Relaxed structures from a DFT study of one Sc atom on free-standing monolayer h-BN with a single B vacancy whose 3 rim atoms are replaced by O

They can include metastable forms and reference structures, such as a clean host or a free molecule. Learned potentials proposed many of the starting structures, and made any amorphous part.

A slab (B35N33O3Sc, net moment 1 μB), relaxed in r2SCAN+rVV10:
72
Lattice="14.9964 0 0 -7.4982 12.9873 0 0 0 14" pbc="T T F"
O -0.001 1.513 6.02
N 2.478 1.406 6.236
N 4.993 1.434 6.194
N 7.497 1.438 6.184
N 10.001 1.434 6.194
N 12.516 1.406 6.236
B 3.733 2.146 6.233
B 11.261 2.146 6.233
B 6.245 2.16 6.209
B 8.749 2.16 6.209
N -2.497 10.091 6.245
N -0.001 10.092 6.216
N 2.494 10.091 6.244
B -1.248 10.815 6.205
B 1.245 10.815 6.205
N -3.736 12.251 6.212
N -1.248 12.258 6.169
N 1.245 12.258 6.169
N 3.734 12.251 6.212
B -2.49 12.982 6.182
B -0.001 12.983 6.17
B 2.488 12.982 6.182
N 3.743 3.592 6.285
N 6.246 3.602 6.252
N 8.747 3.602 6.252
N 11.251 3.592 6.285
B -0.001 4.325 6.348
B 2.493 4.318 6.33
B 4.993 4.319 6.287
B 7.497 4.325 6.276
B 10.001 4.319 6.287
B 12.501 4.318 6.33
N -2.502 5.765 6.327
N -0.001 5.769 6.328
N 2.499 5.765 6.326
N 5 5.768 6.319
N 7.497 5.772 6.323
N 9.994 5.768 6.319
B -1.251 6.485 6.318
B 1.248 6.485 6.318
B 3.747 6.485 6.321
B 6.249 6.494 6.339
B 8.745 6.494 6.339
B 11.246 6.485 6.322
N -3.752 7.932 6.313
N -1.251 7.929 6.287
N 1.249 7.929 6.287
N 3.75 7.932 6.313
B -2.499 8.648 6.283
B -0.001 8.649 6.264
B 2.496 8.648 6.283
B 4.996 8.652 6.342
B 9.998 8.652 6.343
N -4.996 10.1 6.34
N 4.993 10.1 6.34
B -3.737 10.811 6.269
B 3.734 10.811 6.268
B -4.97 12.965 6.295
B 4.967 12.965 6.295
B -1.221 2.156 6.354
B 1.218 2.156 6.354
N -1.249 3.605 6.357
N 1.247 3.605 6.358
N 6.253 7.948 6.372
N 8.741 7.948 6.372
B 7.497 8.682 6.405
B -6.219 10.834 6.448
B 6.217 10.834 6.448
N 7.497 10.155 6.465
O -6.152 12.232 6.526
O 6.149 12.232 6.525
Sc -0.002 0.467 7.98

A slab (B35N33O3Sc, net moment 1 μB), relaxed in r2SCAN+rVV10:
72
Lattice="14.9964 0 0 -7.4982 12.9873 0 0 0 14" pbc="T T F"
O -6.19 12.231 6.021
N 2.456 1.445 6.238
B 3.724 2.161 6.236
N 1.242 3.628 6.213
N 3.737 3.608 6.196
B 2.499 4.341 6.183
B 4.992 4.33 6.211
N -0.008 5.781 6.246
N 2.492 5.78 6.17
N 4.993 5.775 6.185
B 1.243 6.501 6.206
B 3.744 6.496 6.17
B 6.244 6.499 6.211
N 1.24 7.941 6.217
N 3.739 7.938 6.17
N 6.241 7.946 6.196
B 2.489 8.659 6.207
B 4.988 8.652 6.183
B 7.488 8.681 6.236
N 2.487 10.103 6.246
N 4.977 10.097 6.214
N 7.475 10.137 6.239
B 4.985 0.001 6.333
B 7.489 0.004 6.325
B 9.99 0.002 6.346
N 4.981 1.447 6.288
N 7.494 1.448 6.323
B 1.244 2.203 6.297
B 6.236 2.166 6.29
B 8.747 2.166 6.343
N -1.25 3.613 6.343
N 6.242 3.61 6.255
N 8.746 3.608 6.327
B -0.005 4.347 6.271
B 7.493 4.332 6.279
B 9.995 4.328 6.343
B 12.491 4.334 6.346
N -2.506 5.774 6.316
N 7.492 5.776 6.255
N 9.991 5.773 6.323
B -1.259 6.501 6.285
B 8.74 6.503 6.29
B 11.238 6.499 6.325
N -3.758 7.94 6.33
N -1.258 7.941 6.289
N 8.735 7.949 6.288
B -2.509 8.663 6.321
B -0.01 8.663 6.265
B 9.989 8.669 6.334
N -2.504 10.103 6.33
N -0.008 10.106 6.289
B -1.259 10.828 6.321
B 1.238 10.827 6.285
B 3.731 10.817 6.271
B 6.212 10.808 6.298
N -1.257 12.271 6.33
N 1.245 12.27 6.316
N 3.744 12.263 6.343
N 10.008 1.443 6.376
B 11.266 2.153 6.41
N 11.252 3.598 6.376
N -5.002 10.104 6.361
B -3.754 10.825 6.35
B -6.243 10.853 6.358
N -3.754 12.266 6.36
B -5.023 12.966 6.356
N 12.542 1.417 6.469
O 0.019 1.545 6.528
B -1.226 2.186 6.452
O 6.169 12.198 6.529
B 4.992 12.956 6.452
Sc -7.091 12.753 7.979

A slab (B35N33O3Sc, net moment 1 μB), relaxed in r2SCAN+rVV10:
72
Lattice="14.9964 0 0 -7.4982 12.9873 0 0 0 14" pbc="T T F"
O 6.44 11.267 5.79
Sc 7.002 12.976 6.448
B 6.265 10.635 6.974
N 4.984 10.08 7.465
O -6.168 12.205 7.471
N 7.516 10.097 7.621
B 12.537 0.025 7.738
B 4.988 8.673 7.731
B 3.776 10.838 7.667
B 8.759 10.786 7.665
B -5.005 12.965 7.723
N 2.431 1.427 7.822
N 6.244 7.946 7.829
B 7.497 8.673 7.849
N 2.513 10.125 7.841
N 3.776 12.294 7.791
B 4.994 0.013 7.917
B 10.019 0.015 7.929
N 4.97 1.454 7.917
O -0.034 1.564 7.938
B 1.212 2.208 7.938
B 3.712 2.164 7.902
B 6.238 6.511 7.95
N 3.743 7.949 7.893
B 2.503 8.683 7.907
N -4.999 10.108 7.916
B -3.749 10.826 7.928
B 1.265 10.844 7.926
N -3.76 12.274 7.858
N 1.258 12.288 7.94
B 7.503 0.016 7.967
N 7.487 1.46 7.995
N 9.999 1.463 8.027
N 12.503 1.479 7.994
B -1.277 2.238 8.047
B 6.232 2.177 7.973
B 8.742 2.179 8.044
N 3.724 3.607 7.965
N 6.232 3.617 7.999
B 4.983 4.338 7.979
B 2.49 4.351 8.019
N 2.491 5.789 8.033
N 4.987 5.78 7.966
N 7.486 5.785 8.043
B 3.743 6.513 7.966
N 1.249 7.962 8.017
N 8.74 7.952 8.035
B 0.002 8.683 8.044
B 9.989 8.665 8.035
N -2.501 10.12 8.017
N 0.005 10.125 7.997
B -1.245 10.841 7.992
N -1.255 12.284 7.961
B 11.239 2.193 8.074
N 1.234 3.63 8.059
N 8.736 3.623 8.095
B 7.485 4.344 8.051
B -0.011 4.369 8.142
B 9.982 4.351 8.149
N -0.005 5.803 8.15
B 1.248 6.523 8.068
B 8.734 6.511 8.089
N -3.755 7.958 8.128
N -1.252 7.963 8.119
B -2.504 8.678 8.092
N 11.236 3.635 8.169
N -1.262 3.654 8.187
B -2.52 4.367 8.2
N -2.51 5.804 8.21
N 9.985 5.794 8.164
B -3.763 6.518 8.175
B -1.257 6.524 8.166
